Relaxed point defects in Be2GeSiN4 (I-4)

Each is one defect in a periodic cell, named by the atoms that it adds and removes. Nearby atoms may have rearranged, and its site needn't be the most stable one. Unless it was free, the lattice is the bulk crystal's, which may come from another functional.

V in place of one Si atom (Be24Ge12N48Si11V, charge -1, atomic moments summing to 1.8 μB), loosely relaxed in r2SCAN:
96
Lattice="-6.1724 -6.1724 -4.1333 6.1724 -6.1724 -4.1333 4.1149 -4.1149 8.2666" pbc="T T T"
Be 0.005 -10.285 -6.191
N 1.081 -11.283 -5.214
N -1.077 -9.292 -5.204
N 3.057 -9.287 -5.244
Be 2.075 -10.269 -4.153
Be 2.053 -14.396 -4.126
Ge 0.029 -8.218 -4.145
Ge 4.117 -8.232 -4.141
Be -6.169 -6.174 -4.135
Be -2.054 -6.18 -4.135
N 1.193 -9.214 -3.16
N 3.059 -11.26 -3.058
N 5.173 -9.326 -3.066
N -5.173 -7.145 -3.063
N -1.06 -7.145 -3.066
N 3.073 -7.126 -3.077
N -3.055 -5.206 -3.06
N 1.055 -5.207 -3.062
N 5.187 -5.198 -3.056
V -0.003 -10.29 -2.067
Si 4.111 -10.289 -2.066
Be 2.073 -8.219 -2.09
Be 6.171 -8.237 -2.079
Si -4.123 -6.167 -2.065
Si 0 -6.184 -2.071
Si 4.123 -6.175 -2.077
Be -2.049 -4.118 -2.077
Be 2.054 -4.128 -2.068
Be 2.075 -12.355 -2.043
Be -2.072 -8.215 -2.048
N 3.168 -13.355 -1.056
N 5.09 -11.34 -1.069
N 3.146 -9.232 -1.074
N 5.088 -7.258 -1.11
N -3.163 -7.214 -1.07
N 0.97 -7.234 -1.076
N -0.97 -5.122 -1.08
N 3.124 -5.125 -1.104
N 0.966 -3.121 -1.078
N 1.076 -11.479 -0.973
N -1.079 -9.1 -0.974
Ge 2.062 -14.398 0.009
Be 0.02 -12.362 0.022
Be 4.123 -12.343 0.013
Ge -2.072 -10.267 0.013
Ge 2.068 -10.31 0.011
Ge 6.177 -10.276 -0.001
Be -0.02 -8.218 0.02
Be 4.113 -8.236 -0.012
Ge -2.059 -6.175 0.005
Ge 2.059 -6.18 -0.005
Ge 6.153 -6.185 -0.013
Be -0.001 -4.123 -0.004
Be 4.102 -4.139 -0.022
Ge 2.059 -2.063 -0.003
N 4.982 -5.196 0.973
N 1.004 -13.338 1.109
N 5.123 -13.316 1.08
N 3.143 -11.375 1.105
N 7.241 -11.365 1.068
N -3.139 -9.195 1.108
N 0.992 -9.212 1.08
N 5.117 -9.191 1.072
N 3.098 -7.285 1.068
N 7.233 -7.257 1.072
N -0.999 -7.238 1.107
N 1.002 -5.088 1.076
N 3.115 -3.144 1.071
Be 4.1 -6.193 2.044
Si 2.07 -12.35 2.078
Si 6.184 -12.335 2.058
Be 0.001 -10.296 2.06
Be 4.126 -10.285 2.065
Be 8.228 -10.277 2.074
Si -2.054 -8.233 2.077
Si 2.049 -8.243 2.062
Si 6.175 -8.218 2.065
Be 0 -6.166 2.076
Si 2.066 -4.117 2.065
N 5.216 -11.26 3.029
N 1.087 -11.289 3.056
N -1.077 -9.297 3.058
N 3.026 -9.292 3.057
N 7.145 -9.277 3.06
N 1.088 -7.174 3.058
N 5.198 -7.173 3.06
N 3.027 -5.176 3.06
N 1.091 -3.054 3.05
Be 6.178 -10.281 4.124
Ge 0.003 -8.231 4.134
Ge 4.116 -8.234 4.128
Be 2.063 -6.17 4.129
N 3.059 -7.147 5.204
N 5.17 -5.203 5.212
Si 4.115 -6.173 6.195
N 3.148 -5.113 7.188

V in place of one Si atom (Be24Ge12N48Si11V, charge -3, atomic moments summing to 2.9 μB), loosely relaxed in r2SCAN:
96
Lattice="-6.1724 -6.1724 -4.1333 6.1724 -6.1724 -4.1333 4.1149 -4.1149 8.2666" pbc="T T T"
N -0.979 -11.356 -7.194
Be 0.004 -10.275 -6.19
N 3.065 -9.291 -5.254
N 1.071 -11.251 -5.233
N -1.07 -9.294 -5.191
Ge 0.002 -12.272 -4.055
Be 2.048 -10.253 -4.116
Ge 0.047 -8.236 -4.111
Ge 4.107 -8.231 -4.135
Be -2.05 -6.181 -4.134
N 3.072 -11.262 -3.058
N 5.177 -9.32 -3.065
N 1.248 -9.178 -3.148
N -5.178 -7.139 -3.067
N -1.057 -7.128 -3.077
N 3.095 -7.108 -3.067
N -3.052 -5.204 -3.061
N 1.053 -5.207 -3.064
V -0.036 -10.347 -2.069
Si 4.112 -10.29 -2.066
Be 2.068 -8.226 -2.098
Be 6.165 -8.214 -2.063
Si 0 -6.186 -2.068
Si 4.149 -6.167 -2.06
Si -4.143 -6.147 -2.06
Be -2.049 -4.114 -2.077
Be 2.058 -4.135 -2.072
Be 2.059 -12.351 -2.039
Be -2.074 -8.198 -2.041
N 3.191 -13.374 -1.064
N 5.096 -11.338 -1.066
N 3.16 -9.232 -1.068
N -3.191 -7.193 -1.07
N 0.979 -7.223 -1.075
N 5.121 -7.232 -1.088
N -0.973 -5.12 -1.081
N 3.111 -5.119 -1.121
N 0.962 -3.126 -1.079
N 1.118 -11.556 -0.959
N -1.101 -8.986 -0.996
Ge -1.985 -10.285 -0.083
Ge 2.062 -14.388 0.002
Be 0.037 -12.349 -0.001
Be 4.119 -12.342 0.007
Ge 2.052 -10.332 -0.021
Ge 6.181 -10.27 0.002
Be -0.035 -8.215 -0.01
Be 4.12 -8.229 -0.014
Be 8.232 -8.234 0.009
Ge -2.057 -6.186 0.004
Ge 2.075 -6.18 -0.002
Be 4.086 -4.155 -0.006
Be -0.006 -4.123 -0.006
Ge 2.052 -2.059 -0.004
N 4.849 -5.238 0.965
N 5.126 -13.306 1.076
N 3.146 -11.373 1.114
N 7.242 -11.363 1.071
N -3.107 -9.233 1.084
N 0.975 -9.235 1.069
N 5.11 -9.197 1.075
N 3.075 -7.313 1.072
N 7.238 -7.294 1.072
N -0.991 -7.23 1.123
N 0.998 -5.09 1.069
N 3.1 -3.135 1.074
Be 4.084 -6.185 2.046
Si 2.078 -12.354 2.084
Si 6.184 -12.331 2.065
Be 0.004 -10.305 2.059
Be 4.124 -10.299 2.065
Be 8.249 -10.27 2.061
Si -2.048 -8.256 2.061
Si 2.029 -8.265 2.052
Si 6.178 -8.228 2.064
Be -0.002 -6.166 2.078
Si 2.057 -4.119 2.066
N 5.214 -11.257 3.029
N 1.084 -3.047 3.043
N 1.09 -11.293 3.061
N -1.069 -9.308 3.058
N 3.017 -9.299 3.055
N 7.151 -9.285 3.064
N 1.084 -7.181 3.056
N 5.198 -7.187 3.057
N 2.987 -5.178 3.069
Be -2.055 -10.284 4.131
Be 6.185 -10.285 4.13
Ge -0.002 -8.234 4.136
Ge 4.115 -8.239 4.119
Be 2.059 -6.164 4.127
N 3.062 -7.149 5.2
N 5.183 -5.207 5.226
N 7.176 -7.177 5.26
Si 4.119 -6.166 6.19
N 3.146 -5.116 7.191

V in place of one Si atom (Be24Ge12N48Si11V, charge -2, atomic moments summing to 2.4 μB), loosely relaxed in r2SCAN:
96
Lattice="-6.1724 -6.1724 -4.1333 6.1724 -6.1724 -4.1333 4.1149 -4.1149 8.2666" pbc="T T T"
Be 0.006 -10.282 -6.194
N 3.063 -9.29 -5.252
N 1.077 -11.273 -5.218
N -1.075 -9.295 -5.205
Ge -0.018 -12.323 -4.107
Be 2.077 -10.27 -4.142
Ge 0.031 -8.241 -4.115
Ge 4.113 -8.235 -4.137
Be -6.169 -6.172 -4.133
Be -2.052 -6.181 -4.132
N 1.24 -9.199 -3.162
N 3.067 -11.265 -3.059
N 5.178 -9.323 -3.065
N -5.177 -7.142 -3.065
N -1.062 -7.138 -3.066
N 3.083 -7.118 -3.075
N -3.052 -5.207 -3.06
N 1.058 -5.207 -3.063
N 5.192 -5.194 -3.059
Be 2.07 -12.35 -2.052
V 0.005 -10.291 -2.08
Si 4.112 -10.289 -2.07
Be -2.07 -8.222 -2.057
Be 2.088 -8.214 -2.096
Be 6.171 -8.229 -2.076
Si -4.131 -6.159 -2.066
Si 0.001 -6.185 -2.074
Si 4.133 -6.169 -2.072
Be -2.046 -4.121 -2.082
Be 2.054 -4.129 -2.073
N 3.175 -13.36 -1.059
N 5.092 -11.339 -1.067
N 3.155 -9.23 -1.071
N -3.171 -7.208 -1.072
N 0.974 -7.232 -1.076
N 5.1 -7.246 -1.102
N -0.968 -5.122 -1.081
N 3.119 -5.12 -1.11
N 0.963 -3.12 -1.082
N 1.098 -11.499 -0.971
N -1.099 -9.081 -0.979
Ge 2.063 -14.395 0.009
Be 0.026 -12.361 0.017
Be 4.123 -12.344 0.014
Ge -2.069 -10.26 0.002
Ge 2.072 -10.318 0.003
Ge 6.178 -10.273 0.005
Be -0.026 -8.222 0.012
Be 4.117 -8.232 -0.01
Be 8.223 -8.223 0.009
Ge -2.057 -6.179 0.005
Ge 2.064 -6.178 -0.004
Be -0.002 -4.123 -0.001
Be 4.097 -4.138 -0.008
Ge 2.053 -2.061 -0.002
N 4.931 -5.207 0.977
N 1.003 -13.339 1.112
N 5.123 -13.314 1.077
N 3.147 -11.377 1.11
N 7.24 -11.366 1.071
N -3.141 -9.199 1.11
N 0.989 -9.219 1.073
N 5.112 -9.192 1.075
N 3.091 -7.293 1.067
N 7.234 -7.266 1.074
N -0.996 -7.239 1.108
N 0.999 -5.091 1.076
N 3.106 -3.138 1.069
Be 4.086 -6.194 2.04
Si 2.075 -12.353 2.078
Si 6.18 -12.336 2.062
Be 0 -10.298 2.052
Be 4.126 -10.29 2.067
Be 8.227 -10.275 2.073
Si 2.043 -8.25 2.058
Si -2.052 -8.238 2.073
Si 6.175 -8.219 2.063
Be -0.001 -6.166 2.072
Si 2.064 -4.116 2.062
N 5.21 -11.265 3.034
N 1.088 -3.054 3.049
N 1.086 -11.291 3.054
N -1.074 -9.302 3.056
N 3.024 -9.294 3.056
N 7.143 -9.278 3.064
N 1.085 -7.177 3.056
N 5.195 -7.176 3.059
N 3.016 -5.177 3.066
Be 6.178 -10.285 4.128
Ge 0.001 -8.235 4.138
Ge 4.115 -8.237 4.129
Be 2.06 -6.17 4.131
N 3.057 -7.148 5.202
N 5.169 -5.203 5.206
Si 4.114 -6.172 6.19
N 3.146 -5.114 7.187

V in place of one Si atom (Be24Ge12N48Si11V, atomic moments summing to 0.9 μB), loosely relaxed in r2SCAN:
96
Lattice="-6.1724 -6.1724 -4.1333 6.1724 -6.1724 -4.1333 4.1149 -4.1149 8.2666" pbc="T T T"
Be 0.004 -10.287 -6.202
N 1.091 -11.29 -5.22
N -1.084 -9.289 -5.215
N 3.045 -9.29 -5.231
Be 2.08 -10.291 -4.166
Ge 0.003 -8.204 -4.162
Ge 4.116 -8.235 -4.137
N 3.055 -11.262 -3.059
N 1.128 -9.263 -3.147
N 5.174 -9.326 -3.063
N -5.172 -7.148 -3.062
N -1.06 -7.147 -3.06
N 3.061 -7.14 -3.067
N -3.051 -5.205 -3.062
N 1.057 -5.207 -3.06
N 5.18 -5.201 -3.058
Be 2.075 -12.359 -2.063
V -0.002 -10.289 -2.07
Si 4.114 -10.29 -2.069
Be -2.072 -8.216 -2.067
Be 2.074 -8.216 -2.072
Be 6.174 -8.239 -2.08
Si -4.112 -6.175 -2.075
Si 0.001 -6.179 -2.067
Si 4.119 -6.175 -2.076
Be -2.05 -4.119 -2.075
Be 2.053 -4.124 -2.068
N 3.152 -13.345 -1.066
N 5.087 -11.342 -1.072
N 3.144 -9.227 -1.079
N 5.087 -7.252 -1.101
N -3.148 -7.228 -1.074
N 0.974 -7.237 -1.076
N -0.969 -5.119 -1.078
N 3.133 -5.121 -1.094
N 0.97 -3.124 -1.076
N 1.026 -11.413 -0.988
N -1.026 -9.163 -0.988
Ge 2.059 -14.401 0.005
Be 4.122 -12.343 0.006
Ge 2.083 -10.284 0.024
Ge 6.177 -10.282 -0.001
Be 0.002 -8.211 0.03
Be 4.118 -8.231 -0.008
Ge -2.054 -6.176 0.002
Ge 2.06 -6.175 -0.001
Ge 6.178 -6.199 -0.029
Be 0.001 -4.122 -0.002
Be 4.097 -4.116 -0.032
Ge 2.058 -2.06 -0.005
Be 0.002 -0.003 -0.001
N 5.047 -5.145 0.986
N 0.998 -13.33 1.093
N 5.118 -13.316 1.077
N 3.136 -11.374 1.095
N 7.239 -11.368 1.072
N -3.133 -9.196 1.1
N 1 -9.201 1.084
N 5.117 -9.192 1.072
N 3.112 -7.269 1.072
N 7.236 -7.257 1.077
N -0.997 -7.246 1.097
N 1.001 -5.088 1.077
N 3.121 -3.144 1.071
Si 2.06 -12.346 2.067
Si 6.181 -12.341 2.058
Be 0 -10.29 2.068
Be 4.126 -10.28 2.064
Be 8.225 -10.283 2.077
Si -2.055 -8.23 2.076
Si 2.057 -8.231 2.072
Si 6.174 -8.224 2.068
Be 0.002 -6.167 2.075
Be 4.101 -6.19 2.064
Si 2.063 -4.116 2.063
N 5.213 -11.267 3.036
N 1.087 -11.286 3.055
N -1.082 -9.293 3.059
N 3.032 -9.29 3.057
N 7.142 -9.283 3.061
N 1.089 -7.169 3.06
N 5.198 -7.169 3.059
N 3.031 -5.178 3.056
N 1.092 -3.056 3.053
Be 2.058 -10.288 4.13
Be 6.175 -10.284 4.128
Ge 0.003 -8.231 4.134
Ge 4.115 -8.232 4.134
Be 2.059 -6.174 4.133
Be 2.059 -2.058 4.136
Be 6.169 -6.194 4.163
Ge 4.089 -4.118 4.161
N 3.057 -7.146 5.208
N 5.17 -5.206 5.218
Si 4.112 -6.178 6.205
N 3.143 -5.115 7.192

Pd in place of one Ge atom (Be24Ge11N48PdSi12, charge -2, atomic moments summing to 1.6 μB), loosely relaxed in r2SCAN:
96
Lattice="-6.1724 -6.1724 -4.1333 6.1724 -6.1724 -4.1333 4.1149 -4.1149 8.2666" pbc="T T T"
Be 0.018 -10.302 -6.216
N 1.186 -11.148 -5.378
N -1.089 -9.299 -5.213
N 3.048 -9.27 -5.229
Be 2.031 -10.307 -4.171
Be 2.039 -14.371 -4.099
Pd -0.008 -12.332 -4.137
Ge 0 -8.255 -4.136
Ge -4.117 -8.225 -4.135
Ge 4.112 -8.226 -4.129
Be -6.167 -6.17 -4.131
Be 2.047 -6.188 -4.137
N 3.045 -11.262 -3.063
N 5.172 -9.354 -3.099
N 1.05 -9.33 -3.054
N -1.053 -7.154 -3.064
N -5.172 -7.14 -3.078
N 3.016 -7.148 -3.086
N -3.011 -5.214 -3.097
N 1.053 -5.208 -3.053
N 5.173 -5.206 -3.074
N 1.19 -13.519 -2.903
Be 2.042 -12.362 -2.06
Si -0.029 -10.302 -2.057
Si 4.108 -10.29 -2.085
Be -2.061 -8.223 -2.053
Be 2.05 -8.241 -2.079
Be 6.157 -8.218 -2.079
Si -4.125 -6.151 -2.076
Si 0 -6.185 -2.069
Si 4.128 -6.202 -2.078
Be -2.055 -4.12 -2.076
Be 2.07 -4.128 -2.067
N 4.994 -7.374 -1.24
N 0.963 -11.349 -1.056
N 5.092 -11.33 -1.084
N 3.123 -9.25 -1.089
N -3.148 -7.226 -1.079
N 0.976 -7.231 -1.072
N -0.971 -5.126 -1.085
N 3.15 -5.118 -1.085
N 0.978 -3.123 -1.085
N 3.179 -13.344 -1.044
N -0.961 -9.186 -1.037
Be 4.13 -12.335 -0.006
Ge -2.049 -10.279 -0.001
Ge 2.052 -10.293 -0.003
Ge 6.173 -10.265 0
Be 0.002 -8.217 0.014
Be 4.142 -8.215 -0.038
Ge -2.072 -6.171 -0.001
Ge 2.077 -6.173 -0.003
Be -0.001 -4.128 -0.014
Be 4.13 -4.142 0.034
N 5.128 -13.279 1.041
N 1.002 -13.323 1.074
N 3.118 -11.373 1.077
N 7.232 -11.358 1.078
N -3.093 -9.211 1.095
N 1.003 -9.199 1.084
N 5.114 -9.194 1.081
N 3.123 -7.261 1.073
N -0.997 -7.244 1.086
N 1.008 -5.085 1.072
N 3.098 -3.124 1.086
N 4.966 -4.99 1.246
Si 2.065 -12.358 2.063
Si 6.176 -12.339 2.059
Be 0.006 -10.287 2.067
Be 4.123 -10.285 2.057
Be 8.23 -10.282 2.076
Si -2.048 -8.226 2.078
Si 2.068 -8.224 2.061
Si 6.193 -8.215 2.07
Be 0.004 -6.162 2.068
Be 4.124 -6.152 2.081
Si 2.053 -4.105 2.078
N 1.093 -11.293 3.045
N 5.188 -11.295 3.049
N 3.039 -9.289 3.047
N -1.069 -9.289 3.059
N 7.13 -9.323 3.085
N 1.095 -7.167 3.053
N 5.199 -7.175 3.075
N 2.993 -5.163 3.095
N 1.085 -3.043 3.058
Be 2.072 -10.293 4.119
Ge 0.015 -8.23 4.141
Ge 4.12 -8.232 4.134
Ge 8.229 -8.243 4.122
Be 2.05 -6.16 4.143
Be 6.173 -6.179 4.132
N 3.059 -7.143 5.209
N 5.179 -5.205 5.212
Si 4.118 -6.173 6.2
N 3.153 -5.115 7.192

Pd in place of one Ge atom (Be24Ge11N48PdSi12, atomic moments summing to 1.6 μB), loosely relaxed in r2SCAN:
96
Lattice="-6.1724 -6.1724 -4.1333 6.1724 -6.1724 -4.1333 4.1149 -4.1149 8.2666" pbc="T T T"
Be -0.013 -10.261 -6.231
N 1.12 -11.168 -5.319
N -1.09 -9.284 -5.216
N 3.033 -9.285 -5.221
Be -2.052 -10.275 -4.136
Be 2.047 -10.273 -4.134
Ge -4.113 -8.228 -4.142
Ge -0.005 -8.234 -4.134
Ge 4.118 -8.234 -4.14
Be 2.05 -6.187 -4.125
N 3.037 -11.26 -3.063
N 1.061 -9.308 -3.053
N 5.172 -9.342 -3.082
N 3.05 -7.157 -3.063
N -5.176 -7.146 -3.068
N -1.06 -7.145 -3.055
N -3.044 -5.196 -3.073
N 1.061 -5.208 -3.052
N 5.18 -5.201 -3.067
N -1.126 -11.157 -2.956
Be 2.047 -12.345 -2.056
Si 4.11 -10.293 -2.077
Be 6.187 -8.257 -2.097
Be -2.062 -8.22 -2.061
Be 2.058 -8.228 -2.066
Si -4.117 -6.166 -2.091
Si 0.001 -6.177 -2.063
Si 4.122 -6.179 -2.089
Be -2.055 -4.115 -2.072
Be 2.066 -4.121 -2.069
Si 0.007 -10.253 -2.036
N 5.056 -7.351 -1.182
N 3.147 -13.345 -1.07
N 0.97 -11.339 -1.069
N 5.087 -11.343 -1.085
N 3.138 -9.236 -1.084
N -3.164 -7.221 -1.074
N 0.978 -7.23 -1.072
N -0.975 -5.118 -1.08
N 3.167 -5.123 -1.077
N 0.978 -3.123 -1.082
N -0.971 -9.193 -1.047
Be 4.115 -12.335 -0.009
Ge -2.052 -10.283 0.004
Ge 2.06 -10.286 0.007
Ge 6.175 -10.288 -0.004
Be 0.004 -8.213 0.016
Be 4.125 -8.248 0.001
Ge -2.067 -6.17 -0.001
Ge 2.073 -6.175 -0.001
Pd 6.17 -6.172 -0.011
Be 0.005 -4.127 -0.011
N 0.999 -13.32 1.073
N 5.116 -13.293 1.052
N 3.118 -11.374 1.076
N 7.234 -11.371 1.075
N -3.11 -9.209 1.085
N 1.004 -9.194 1.08
N 5.108 -9.214 1.079
N 3.135 -7.26 1.073
N -1.003 -7.249 1.081
N 1.008 -5.089 1.071
N 3.111 -3.132 1.08
N 7.295 -7.361 1.173
Si 2.055 -12.343 2.061
Si 6.171 -12.34 2.061
Be 0.004 -10.283 2.065
Be 4.114 -10.295 2.068
Be 8.231 -10.293 2.071
Si 6.163 -8.266 2.094
Si -2.056 -8.228 2.069
Si 2.069 -8.226 2.067
Be 0.004 -6.167 2.062
Be 4.127 -6.173 2.081
Si 2.063 -4.118 2.066
N 1.089 -11.283 3.051
N 5.196 -11.291 3.058
N -1.08 -9.287 3.054
N 3.035 -9.29 3.057
N 7.141 -9.322 3.082
N 1.095 -7.164 3.051
N 5.202 -7.18 3.064
N 3.029 -5.171 3.066
N 1.089 -3.062 3.052
Be -2.054 -10.286 4.126
Be 2.063 -10.289 4.127
Ge 0.005 -8.222 4.125
Ge 4.115 -8.233 4.142
Ge 8.227 -8.236 4.129
Be 2.059 -6.171 4.136
Be 6.174 -6.175 4.134
Be 2.053 -2.069 4.132
N 3.057 -7.143 5.212
N 5.181 -5.201 5.209
Si 4.122 -6.174 6.197
N 3.15 -5.117 7.188

Pd in place of one Ge atom (Be24Ge11N48PdSi12, charge +2), loosely relaxed in r2SCAN:
96
Lattice="-6.1724 -6.1724 -4.1333 6.1724 -6.1724 -4.1333 4.1149 -4.1149 8.2666" pbc="T T T"
Be -0.041 -10.256 -6.228
N 1.141 -11.229 -5.256
N -1.087 -9.29 -5.214
N 3.03 -9.295 -5.214
Pd 0 -12.343 -4.143
Be 2.086 -10.258 -4.092
Ge -0.004 -8.223 -4.136
Ge 4.122 -8.229 -4.141
Be 2.038 -6.175 -4.134
N 3.061 -11.253 -3.056
N 1.063 -9.314 -3.061
N 5.176 -9.31 -3.055
N -5.172 -7.152 -3.057
N 3.053 -7.154 -3.062
N -1.06 -7.145 -3.057
N -3.049 -5.19 -3.063
N 1.061 -5.205 -3.059
N 5.176 -5.196 -3.06
N -1.107 -11.216 -3.015
Si 4.125 -10.286 -2.06
Be 6.22 -8.261 -2.099
Be -2.048 -8.228 -2.075
Be 2.056 -8.222 -2.061
Si -4.071 -6.207 -2.109
Si 0.001 -6.173 -2.065
Si 4.076 -6.136 -2.106
Be -2.049 -4.114 -2.068
Be 2.045 -4.111 -2.075
Be 2.093 -12.296 -2.04
Si 0.039 -10.25 -2.029
N 3.14 -13.342 -1.084
N 0.983 -11.344 -1.076
N 5.09 -11.348 -1.075
N -0.98 -9.225 -1.078
N 3.144 -9.222 -1.079
N 5.036 -7.287 -1.121
N -3.139 -7.233 -1.074
N 0.974 -7.236 -1.078
N -0.971 -5.111 -1.078
N 3.141 -5.111 -1.074
N 0.97 -3.12 -1.08
Ge 2.054 -14.391 -0.003
Be 4.113 -12.333 -0.001
Ge 2.064 -10.281 0.018
Ge 6.179 -10.298 -0.002
Be -4.085 -8.255 -0.041
Be 4.09 -8.256 0.043
Be 0.009 -8.22 0.01
Ge -2.044 -6.17 0.001
Ge 2.049 -6.176 0.002
Be 0.011 -4.12 -0.01
Be 4.087 -4.089 -0.045
Ge 2.061 -2.062 -0.018
N 0.995 -13.316 1.074
N 5.114 -13.321 1.077
N 3.123 -11.375 1.076
N 7.236 -11.376 1.076
N -3.121 -9.203 1.077
N 0.995 -9.199 1.077
N 5.114 -9.204 1.071
N -0.997 -7.26 1.075
N 3.117 -7.262 1.078
N 7.286 -7.303 1.115
N 0.998 -5.087 1.074
N 3.122 -3.143 1.074
Si 2.053 -12.339 2.059
Si 6.173 -12.342 2.066
Be -0.001 -10.287 2.065
Be 4.111 -10.295 2.071
Be 8.234 -10.296 2.065
Si 6.137 -8.267 2.102
Si -2.052 -8.231 2.062
Si 2.052 -8.233 2.073
Be 0.004 -6.173 2.066
Be 4.086 -6.222 2.096
Si 2.061 -4.125 2.057
N 1.089 -11.283 3.054
N 5.202 -11.287 3.057
N -1.089 -9.29 3.057
N 3.031 -9.291 3.056
N 7.154 -9.295 3.057
N 1.086 -7.168 3.056
N 5.197 -7.171 3.057
N 3.037 -5.176 3.052
N 1.092 -3.059 3.053
Be -2.056 -10.287 4.124
Be 2.068 -10.296 4.121
Ge -0.001 -8.228 4.123
Ge 4.105 -8.236 4.144
Be 2.055 -6.185 4.137
Be 6.172 -6.172 4.141
Ge 4.117 -4.122 4.138
N 3.053 -7.142 5.21
N 5.177 -5.2 5.209
Si 4.115 -6.173 6.196
N 3.145 -5.112 7.188

Pd in place of one Ge atom (Be24Ge11N48PdSi12, charge -4), loosely relaxed in r2SCAN:
96
Lattice="-6.1724 -6.1724 -4.1333 6.1724 -6.1724 -4.1333 4.1149 -4.1149 8.2666" pbc="T T T"
Be 0.004 -12.333 -8.25
Be 0.01 -10.324 -6.161
N 1.232 -11.056 -5.37
N -1.101 -9.279 -5.212
N 3.078 -9.242 -5.223
Be 2.026 -10.305 -4.161
Be 2.046 -14.366 -4.108
Pd 0 -12.335 -4.129
Ge 0.004 -8.257 -4.135
Ge -4.139 -8.203 -4.119
Ge 4.122 -8.201 -4.107
Be -2.055 -6.177 -4.136
Be 2.06 -6.179 -4.138
N 3.065 -11.258 -3.061
N 5.177 -9.361 -3.105
N 1.06 -9.31 -3.055
N -1.053 -7.152 -3.067
N -5.189 -7.121 -3.063
N 3.023 -7.122 -3.075
N -3.017 -5.228 -3.084
N 1.046 -5.203 -3.058
N 5.177 -5.204 -3.066
N 1.281 -13.579 -2.906
Be 2.023 -12.369 -2.111
Si -0.031 -10.365 -2.141
Si 4.112 -10.283 -2.082
Be -2.055 -8.229 -2.056
Be 2.054 -8.234 -2.082
Si -0.001 -6.184 -2.073
Be -2.063 -4.12 -2.07
Be 2.068 -4.129 -2.069
Be 6.156 -8.188 -2.021
Si 4.177 -6.201 -2.008
Si -4.178 -6.139 -2
N 4.941 -7.451 -1.228
N 0.95 -11.373 -1.07
N 5.097 -11.327 -1.083
N 3.101 -9.27 -1.089
N -0.938 -9.203 -1.054
N -3.125 -7.232 -1.083
N 0.972 -7.229 -1.073
N -0.967 -5.125 -1.086
N 3.125 -5.107 -1.089
N 0.973 -3.116 -1.084
N 3.199 -13.35 -1.031
Be 4.136 -12.338 -0.004
Ge -2.028 -10.291 -0.024
Ge 2.029 -10.311 -0.02
Ge 6.178 -10.261 0.004
Be -0.002 -8.231 -0.001
Be 4.146 -8.219 -0.03
Ge -2.073 -6.173 -0.001
Ge 2.078 -6.173 -0.007
Be -0.004 -4.125 -0.011
Be 4.124 -4.147 0.022
N 5.137 -13.256 1.037
N 1.001 -13.325 1.071
N 3.108 -11.372 1.074
N 7.24 -11.354 1.08
N -3.059 -9.237 1.091
N 0.994 -9.21 1.082
N 5.105 -9.217 1.086
N 3.099 -7.275 1.073
N -0.993 -7.248 1.086
N 1.008 -5.089 1.073
N 3.075 -3.102 1.083
N 4.876 -4.942 1.226
Si 6.205 -8.17 2.002
Be 4.147 -6.159 2.021
Si 2.058 -12.355 2.062
Si 6.186 -12.336 2.067
Be 0.002 -10.29 2.069
Be 4.126 -10.288 2.053
Be 8.233 -10.27 2.072
Si -2.046 -8.232 2.079
Si 2.055 -8.231 2.06
Be 0.003 -6.165 2.071
Si 2.057 -4.106 2.077
N 1.082 -11.29 3.046
N 3.032 -9.292 3.047
N 5.187 -11.294 3.05
N -1.062 -9.292 3.065
N 7.117 -9.315 3.08
N 1.089 -7.175 3.059
N 5.201 -7.172 3.062
N 2.984 -5.169 3.099
N 1.091 -3.055 3.059
Ge 8.231 -8.253 4.117
Ge 4.125 -8.226 4.118
Be 2.05 -6.156 4.142
Be 6.172 -6.189 4.118
Ge 0.012 -8.237 4.166
N 3.06 -7.144 5.205
N 5.187 -5.218 5.208
Si 4.115 -6.169 6.198
N 3.164 -5.105 7.194
